Relaxed structures: Fm-3m KCl(100) on F-43m TbNiSb(110)

3 cells of KCl(100) on 2 of TbNiSb(110), with [011] along [1-10]; the film is strained by +1.2% and −4.6% in the plane and +0.6% along its normal. The learned potential PET-MAD placed the film on the substrate, for up to three pairs of terminations. DFT then relaxed up to 6 Å on each side of the interface, with the rest of the substrate held and the rest of the film rigid, and the same atoms of each slab alone.

The interface (18 Cl, 18 K, 20 Ni, 20 Sb and 20 Tb atoms), relaxed in r2SCAN+rVV10:
96
Lattice="4.466 0 0 0 12.6318 0 0 0 53.76" pbc="T T F"
Sb 2.233 0.065 7.317
Sb 2.233 6.381 7.317
Tb 2.23 3.202 7.378
Tb 2.23 9.518 7.378
Ni 4.463 1.513 7.569
Ni 4.463 7.829 7.569
Sb 4.464 3.17 9.602
Ni 2.233 4.714 9.619
Tb 0.001 6.309 9.625
Sb 4.464 9.486 9.602
Ni 2.233 11.03 9.619
Tb 0.001 12.625 9.625
Sb 2.233 0 11.851
Ni 0 1.579 11.851
Tb 2.233 3.158 11.851
Sb 2.233 6.316 11.851
Ni 0 7.895 11.851
Tb 2.233 9.474 11.851
Tb 0 0 14.084
Sb 0 3.158 14.084
Ni 2.233 4.737 14.084
Tb 0 6.316 14.084
Sb 0 9.474 14.084
Ni 2.233 11.053 14.084
Sb 2.233 0 16.317
Ni 0 1.579 16.317
Tb 2.233 3.158 16.317
Sb 2.233 6.316 16.317
Ni 0 7.895 16.317
Tb 2.233 9.474 16.317
Tb 0 0 18.55
Sb 0 3.158 18.55
Ni 2.233 4.737 18.55
Tb 0 6.316 18.55
Sb 0 9.474 18.55
Ni 2.233 11.053 18.55
Sb 2.233 0 20.783
Ni 0 1.579 20.783
Tb 2.233 3.158 20.783
Sb 2.233 6.316 20.783
Ni 0 7.895 20.783
Tb 2.233 9.474 20.783
Sb 0 3.149 22.983
Ni 2.233 4.755 22.982
Tb 0 6.311 23.027
Sb 0 9.467 23.019
Ni 2.233 11.055 23.01
Tb 0 12.613 23.026
Ni 4.465 1.511 25.241
Tb 2.232 3.15 25.173
Sb 2.232 0.028 25.295
Sb 2.232 6.37 25.271
Ni 4.465 7.851 25.252
Tb 2.233 9.49 25.261
Ni 2.232 4.706 27.193
Ni 2.232 11.038 27.311
Sb 4.465 3.216 27.362
Sb 4.465 9.511 27.548
Tb 4.464 0.051 27.585
Tb 4.464 6.285 27.555
K 2.227 3.193 30.233
Cl 4.455 0.768 30.328
Cl 4.455 5.669 30.317
K 2.221 7.744 30.657
K 2.221 11.386 30.767
Cl 4.454 9.56 31.279
Cl 2.213 3.231 33.516
K 4.446 5.362 33.728
K 4.446 1.114 33.761
Cl 2.213 7.403 33.905
Cl 2.213 11.702 33.932
K 4.444 9.545 34.114
Cl 4.445 1.128 37.029
K 2.212 3.233 37.029
Cl 4.445 5.338 37.029
K 2.212 7.444 37.029
Cl 4.445 9.549 37.029
K 2.212 11.654 37.029
K 4.445 1.128 40.167
Cl 2.212 3.233 40.167
K 4.445 5.338 40.167
Cl 2.212 7.444 40.167
K 4.445 9.549 40.167
Cl 2.212 11.654 40.167
Cl 4.45 1.132 43.3
K 2.219 3.237 43.301
Cl 4.45 5.343 43.3
K 2.219 7.448 43.301
Cl 4.45 9.553 43.3
K 2.219 11.659 43.301
K 4.443 1.13 46.408
Cl 2.209 3.235 46.431
K 4.443 5.34 46.408
Cl 2.209 7.446 46.431
K 4.443 9.551 46.408
Cl 2.209 11.656 46.431

The strained slab of Fm-3m KCl(100) alone (18 Cl and 18 K atoms), relaxed in r2SCAN+rVV10:
36
Lattice="4.466 0 0 0 12.6318 0 0 0 28.8" pbc="T T F"
Cl 4.437 1.13 6.571
K 2.205 3.236 6.59
Cl 4.437 5.342 6.571
K 2.205 7.446 6.594
Cl 4.437 9.552 6.568
K 2.205 11.658 6.592
K 4.441 1.125 9.697
Cl 2.207 3.23 9.699
K 4.441 5.335 9.697
Cl 2.207 7.441 9.702
K 4.441 9.546 9.701
Cl 2.207 11.652 9.701
Cl 4.441 1.124 12.83
K 2.208 3.229 12.83
Cl 4.441 5.335 12.83
K 2.208 7.44 12.83
Cl 4.441 9.545 12.83
K 2.208 11.651 12.83
K 4.441 1.124 15.968
Cl 2.208 3.229 15.968
K 4.441 5.335 15.968
Cl 2.208 7.44 15.968
K 4.441 9.545 15.968
Cl 2.208 11.651 15.968
Cl 4.446 1.128 19.101
K 2.215 3.234 19.102
Cl 4.446 5.339 19.101
K 2.215 7.445 19.102
Cl 4.446 9.55 19.101
K 2.215 11.655 19.102
K 4.439 1.126 22.209
Cl 2.205 3.232 22.232
K 4.439 5.337 22.209
Cl 2.205 7.442 22.232
K 4.439 9.547 22.209
Cl 2.205 11.653 22.232
